Relaxed surfaces of NbHfC2 (R-3m)

Miller indices refer to the conventional cell with roughly a = 3.2 Å, c = 15.8 Å. A slab's termination, or an adsorbate's site, needn't be the most stable one. Unless it was free, the lattice is the bulk crystal's, which may come from another functional.

A (10-14) slab (14 C, 7 Hf and 7 Nb atoms), relaxed in r2SCAN:
28
Lattice="3.2175 0 0 0 6.448 0 0 0 28.7073" pbc="T T F"
C 0 3.281 7.493
C 0 6.418 7.514
Hf 1.609 1.619 7.581
Nb 1.609 4.852 7.678
Nb 0 0.028 9.829
C 1.609 1.591 9.78
Hf 0 3.205 9.83
C 1.609 4.86 9.752
C 0 0.02 12.066
Nb 1.609 1.601 12.056
C 0 3.19 12.109
Hf 1.609 4.832 12.067
C 1.609 1.633 14.333
Nb 0 3.211 14.354
C 1.609 4.79 14.374
Hf 0 6.435 14.354
Hf 1.609 1.59 16.64
C 0 3.233 16.598
C 0 6.402 16.641
Nb 1.609 4.821 16.651
Hf 0 3.217 18.877
C 1.609 4.831 18.927
Nb 0 6.394 18.879
C 1.609 1.562 18.955
Nb 1.609 1.57 21.029
Hf 1.609 4.803 21.126
C 0 0.004 21.193
C 0 3.141 21.214
